Relaxed point defects in Ba3MoN4 (Pbca)

Each is one defect in a periodic cell, named by the atoms that it adds and removes. Nearby atoms may have rearranged, and its site needn't be the most stable one. Unless it was free, the lattice is the bulk crystal's, which may come from another functional.

C in place of one N atom (Ba24CMo8N31, charge -1), loosely relaxed in r2SCAN:
64
Lattice="-10.3982 0 0 0 0 -10.8787 0 -12.1728 0" pbc="T T T"
N -9.147 -8.767 -10.824
N -7.168 -6.537 -10.816
N -6.443 -2.639 -10.847
N -8.425 -0.421 -10.821
Ba -6.525 -10.395 -10.56
Ba -9.068 -4.326 -10.584
Mo -2.054 -4.692 -9.86
Mo -3.152 -10.785 -9.824
Ba -10.083 -10.886 -9.502
Ba -5.525 -4.796 -9.524
N -4.437 -11.99 -9.203
N -0.776 -5.9 -9.238
N -3.013 -3.906 -8.453
N -2.207 -10.007 -8.404
Ba -8.304 -7.493 -8.419
Ba -7.266 -1.467 -8.443
N -8.206 -3.928 -7.958
N -7.413 -10.042 -7.893
Ba -3.191 -7.497 -7.834
Ba -2.039 -1.436 -7.844
N -9.658 -12.019 -7.103
N -5.915 -5.947 -7.137
Ba -4.896 -10.881 -6.797
Ba -0.315 -4.775 -6.828
Mo -8.356 -10.827 -6.476
Mo -7.219 -4.695 -6.521
Ba -3.87 -4.332 -5.769
Ba -1.327 -10.403 -5.737
N -3.946 -8.763 -5.461
N -1.976 -6.542 -5.49
N -1.267 -2.65 -5.459
N -3.225 -0.423 -5.494
N -7.174 -11.767 -5.379
N -9.153 -9.558 -5.393
C -8.433 -5.627 -5.396
N -6.41 -3.394 -5.435
Ba -6.537 -7.846 -5.153
Ba -9.065 -1.836 -5.135
Mo -3.163 -7.469 -4.39
Mo -2.051 -1.366 -4.386
Ba -5.512 -1.301 -4.07
Ba -10.084 -7.419 -4.04
N -4.452 -6.258 -3.778
N -0.753 -0.169 -3.767
Ba -7.223 -4.644 -3.077
Ba -8.337 -10.756 -3.018
N -2.992 -2.138 -2.959
N -2.24 -8.235 -2.949
N -8.19 -2.112 -2.467
Ba -3.177 -10.731 -2.415
N -7.403 -8.264 -2.445
Ba -2.03 -4.655 -2.447
N -5.938 -0.157 -1.655
N -9.662 -6.303 -1.631
Ba -4.882 -7.374 -1.368
Ba -0.312 -1.277 -1.362
Mo -8.352 -7.488 -1.025
Mo -7.238 -1.359 -1.041
Ba -1.314 -7.84 -0.293
Ba -3.875 -1.764 -0.295
N -1.975 -11.717 -0.06
N -3.227 -5.629 -0.093
N -1.243 -3.416 -0.056
N -3.956 -9.504 -0.016

C in place of one N atom (Ba24CMo8N31, charge +1), loosely relaxed in r2SCAN:
64
Lattice="-10.3982 0 0 0 0 -10.8787 0 -12.1728 0" pbc="T T T"
N -7.133 -6.514 -10.86
N -1.295 -3.403 -10.858
N -8.399 -0.392 -10.863
Ba -6.491 -10.378 -10.64
Ba -9.167 -4.339 -10.487
Mo -3.145 -10.819 -9.858
Mo -2.065 -4.734 -9.819
Ba -5.464 -4.741 -9.583
Ba -10.083 -10.906 -9.506
N -4.468 -12.016 -9.269
N -0.727 -5.899 -9.237
Ba -7.165 -1.253 -8.564
Ba -8.271 -7.663 -8.486
N -2.224 -10.075 -8.408
N -2.983 -4.038 -8.346
N -7.404 -10.185 -7.994
N -8.214 -3.732 -7.994
Ba -3.115 -7.551 -7.912
Ba -2.144 -1.467 -7.893
N -6.126 -6.082 -7.301
N -9.71 -11.935 -7.037
Ba -4.878 -10.88 -6.816
Ba -0.354 -4.785 -6.816
Mo -7.252 -4.716 -6.815
Mo -8.342 -10.792 -6.494
Ba -1.282 -10.418 -5.728
Ba -3.939 -4.356 -5.677
N -1.929 -6.499 -5.56
N -9.066 -9.39 -5.494
N -1.359 -2.687 -5.514
N -3.372 -0.517 -5.52
N -7.198 -11.77 -5.386
N -3.885 -8.755 -5.445
Ba -6.367 -7.78 -5.06
Ba -9.22 -1.747 -5.137
C -8.103 -4.662 -4.87
N -6.891 -4.17 -4.869
Mo -3.018 -7.481 -4.408
Mo -2.188 -1.444 -4.422
Ba -9.926 -7.167 -4.135
Ba -5.666 -1.431 -4.129
N -4.312 -6.306 -3.756
N -0.901 -0.245 -3.773
N -3.165 -2.304 -3.069
Ba -8.327 -10.67 -3.038
N -1.988 -8.254 -3.05
Ba -3.123 -10.748 -2.479
N -7.405 -8.167 -2.532
N -8.193 -2.035 -2.527
Ba -2.025 -4.689 -2.406
Ba -7.043 -4.564 -2.295
N -5.934 -0.124 -1.784
N -9.655 -6.284 -1.626
Ba -4.849 -7.417 -1.365
Ba -0.303 -1.295 -1.382
Mo -8.332 -7.467 -1.059
Mo -7.24 -1.301 -1.125
Ba -3.863 -1.752 -0.42
Ba -1.269 -7.886 -0.347
N -6.438 -2.693 -0.178
N -1.966 -11.755 -0.082
N -3.903 -9.514 -0.055
N -3.233 -5.674 -0.061
N -9.092 -8.799 -0.027

C in place of one N atom (Ba24CMo8N31, charge +3), loosely relaxed in r2SCAN:
64
Lattice="-10.3982 0 0 0 0 -10.8787 0 -12.1728 0" pbc="T T T"
N -8.339 -0.435 -10.868
Ba -6.462 -10.362 -10.643
Ba -9.12 -4.32 -10.602
Mo -2.022 -4.75 -9.853
Mo -3.125 -10.844 -9.845
Ba -5.42 -4.78 -9.563
Ba -10.055 -10.916 -9.524
N -4.463 -12.032 -9.268
N -0.681 -5.919 -9.259
Ba -7.086 -1.191 -8.584
Ba -8.338 -7.629 -8.51
N -2.192 -10.12 -8.39
N -2.925 -4.043 -8.371
N -7.42 -10.153 -8.013
Ba -3.026 -7.611 -7.95
N -8.146 -3.746 -7.916
Ba -2.109 -1.417 -7.907
N -6.32 -5.982 -7.193
N -9.714 -11.914 -7.039
Ba -0.353 -4.777 -6.881
Ba -4.873 -10.858 -6.826
Mo -7.149 -4.504 -6.671
Mo -8.347 -10.766 -6.508
Ba -1.303 -10.443 -5.742
Ba -3.724 -4.295 -5.715
N -9.072 -9.381 -5.495
N -3.943 -8.681 -5.515
N -1.964 -6.445 -5.541
N -1.352 -2.682 -5.528
N -3.364 -0.5 -5.515
N -7.193 -11.738 -5.401
Ba -6.463 -7.844 -5.08
Ba -9.27 -1.618 -5.086
C -8.502 -4.973 -4.846
N -7.6 -4.142 -4.714
Mo -3.131 -7.411 -4.441
Mo -2.207 -1.454 -4.421
Ba -10.106 -7.362 -4.051
Ba -5.664 -1.369 -4.145
N -4.43 -6.21 -3.825
N -0.914 -0.27 -3.747
N -3.222 -2.362 -3.133
Ba -8.252 -10.671 -3.017
N -2.174 -8.181 -3.025
Ba -3.118 -10.761 -2.46
N -7.357 -8.184 -2.526
N -8.095 -2.134 -2.503
Ba -1.977 -4.721 -2.432
Ba -6.622 -4.59 -2.24
N -5.898 -0.149 -1.811
N -9.659 -6.315 -1.641
Ba -4.783 -7.473 -1.384
Ba -0.253 -1.292 -1.362
Mo -8.293 -7.445 -1.081
Mo -7.171 -1.348 -1.121
Ba -3.793 -1.768 -0.432
Ba -1.235 -7.899 -0.345
N -6.347 -2.728 -0.154
N -1.951 -11.778 -0.076
N -3.22 -5.682 -0.065
N -3.869 -9.513 -0.009
N -9.029 -8.767 -0.013
N -7.111 -6.428 -0.03
N -1.269 -3.434 -0.039

C in place of one N atom (Ba24CMo8N31, atomic moments summing to 0.5 μB), relaxed in r2SCAN:
64
Lattice="-10.3982 0 0 0 0 -10.8787 0 -12.1728 0" pbc="T T T"
N -9.138 -8.752 -10.854
N -6.434 -2.65 -10.855
N -7.167 -6.517 -10.828
N -8.412 -0.426 -10.828
Ba -6.517 -10.389 -10.573
Ba -9.066 -4.314 -10.591
Mo -2.036 -4.703 -9.85
Mo -3.149 -10.788 -9.828
Ba -5.489 -4.79 -9.566
Ba -10.076 -10.88 -9.509
N -4.443 -11.993 -9.22
N -0.745 -5.906 -9.237
Ba -7.222 -1.388 -8.47
N -2.207 -10.018 -8.402
Ba -8.34 -7.512 -8.447
N -2.979 -3.937 -8.421
N -7.409 -10.035 -7.909
Ba -3.169 -7.512 -7.863
N -8.215 -3.868 -7.914
Ba -2.028 -1.423 -7.853
N -9.656 -12 -7.1
N -5.941 -5.907 -7.136
Ba -4.884 -10.891 -6.807
Ba -0.349 -4.806 -6.831
Mo -7.205 -4.662 -6.559
Mo -8.353 -10.807 -6.483
Ba -1.321 -10.413 -5.751
Ba -3.859 -4.304 -5.746
N -3.987 -8.742 -5.469
N -1.992 -6.537 -5.499
C -8.457 -5.701 -5.46
N -1.25 -2.667 -5.461
N -3.212 -0.433 -5.5
N -7.171 -11.748 -5.387
N -9.141 -9.534 -5.397
N -6.435 -3.407 -5.415
Ba -6.54 -7.871 -5.105
Ba -9.065 -1.781 -5.143
Mo -3.184 -7.456 -4.398
Mo -2.038 -1.374 -4.392
Ba -5.505 -1.282 -4.078
Ba -10.135 -7.456 -4.021
N -4.471 -6.246 -3.79
N -0.741 -0.175 -3.778
Ba -8.34 -10.766 -3.019
N -2.262 -8.226 -2.958
Ba -7.179 -4.642 -3.028
N -2.983 -2.147 -2.97
N -7.397 -8.251 -2.468
N -8.172 -2.139 -2.472
Ba -3.168 -10.745 -2.413
Ba -2.02 -4.657 -2.433
N -5.935 -0.163 -1.664
N -9.655 -6.28 -1.65
Ba -4.874 -7.375 -1.372
Ba -0.304 -1.276 -1.369
Mo -8.344 -7.467 -1.048
Mo -7.231 -1.365 -1.05
Ba -1.313 -7.853 -0.295
Ba -3.86 -1.756 -0.315
N -1.97 -11.722 -0.06
N -3.216 -5.636 -0.079
N -3.946 -9.499 -0.015
N -1.239 -3.419 -0.043

C in place of one N atom (Ba24CMo8N31, charge +2, atomic moments summing to 0.6 μB), loosely relaxed in r2SCAN:
64
Lattice="-10.3982 0 0 0 0 -10.8787 0 -12.1728 0" pbc="T T T"
N -7.128 -6.512 -10.865
N -1.284 -3.427 -10.852
N -8.385 -0.407 -10.854
Ba -6.48 -10.361 -10.648
Ba -9.153 -4.326 -10.486
Mo -3.148 -10.83 -9.848
Mo -2.038 -4.753 -9.801
Ba -5.431 -4.788 -9.62
Ba -10.087 -10.919 -9.514
N -4.481 -12.018 -9.261
N -0.695 -5.915 -9.21
Ba -7.145 -1.179 -8.573
Ba -8.364 -7.679 -8.513
N -2.216 -10.099 -8.397
N -2.964 -4.054 -8.331
N -7.424 -10.186 -8.015
Ba -3.058 -7.581 -7.926
N -8.303 -3.675 -7.902
Ba -2.122 -1.442 -7.891
N -6.339 -6.087 -7.351
N -9.721 -11.911 -7.026
Ba -4.88 -10.866 -6.808
Ba -0.351 -4.774 -6.817
Mo -7.162 -4.568 -6.84
Mo -8.348 -10.769 -6.498
Ba -1.288 -10.414 -5.722
Ba -3.804 -4.312 -5.659
N -9.061 -9.356 -5.507
N -3.913 -8.704 -5.488
N -1.931 -6.466 -5.54
N -1.354 -2.692 -5.508
N -3.355 -0.499 -5.505
N -7.204 -11.756 -5.392
Ba -6.403 -7.765 -5.076
Ba -9.223 -1.693 -5.131
C -8.021 -4.79 -4.905
N -6.964 -4.062 -4.853
Mo -3.057 -7.449 -4.423
Mo -2.176 -1.437 -4.413
Ba -9.982 -7.219 -4.096
Ba -5.65 -1.395 -4.113
N -4.35 -6.264 -3.784
N -0.881 -0.245 -3.769
N -3.151 -2.299 -3.064
Ba -8.312 -10.663 -3.03
N -2.051 -8.232 -3.049
Ba -3.121 -10.758 -2.46
N -7.389 -8.165 -2.532
N -8.177 -2.066 -2.511
Ba -2.007 -4.699 -2.38
Ba -7.003 -4.58 -2.273
N -5.929 -0.139 -1.772
N -9.639 -6.265 -1.63
Ba -4.833 -7.435 -1.386
Ba -0.294 -1.299 -1.373
Mo -8.324 -7.462 -1.066
Mo -7.228 -1.323 -1.114
Ba -1.268 -7.896 -0.364
Ba -3.857 -1.755 -0.407
N -6.435 -2.723 -0.155
N -1.978 -11.774 -0.074
N -3.888 -9.508 -0.034
N -9.091 -8.801 -0.045
N -3.209 -5.699 -0.035
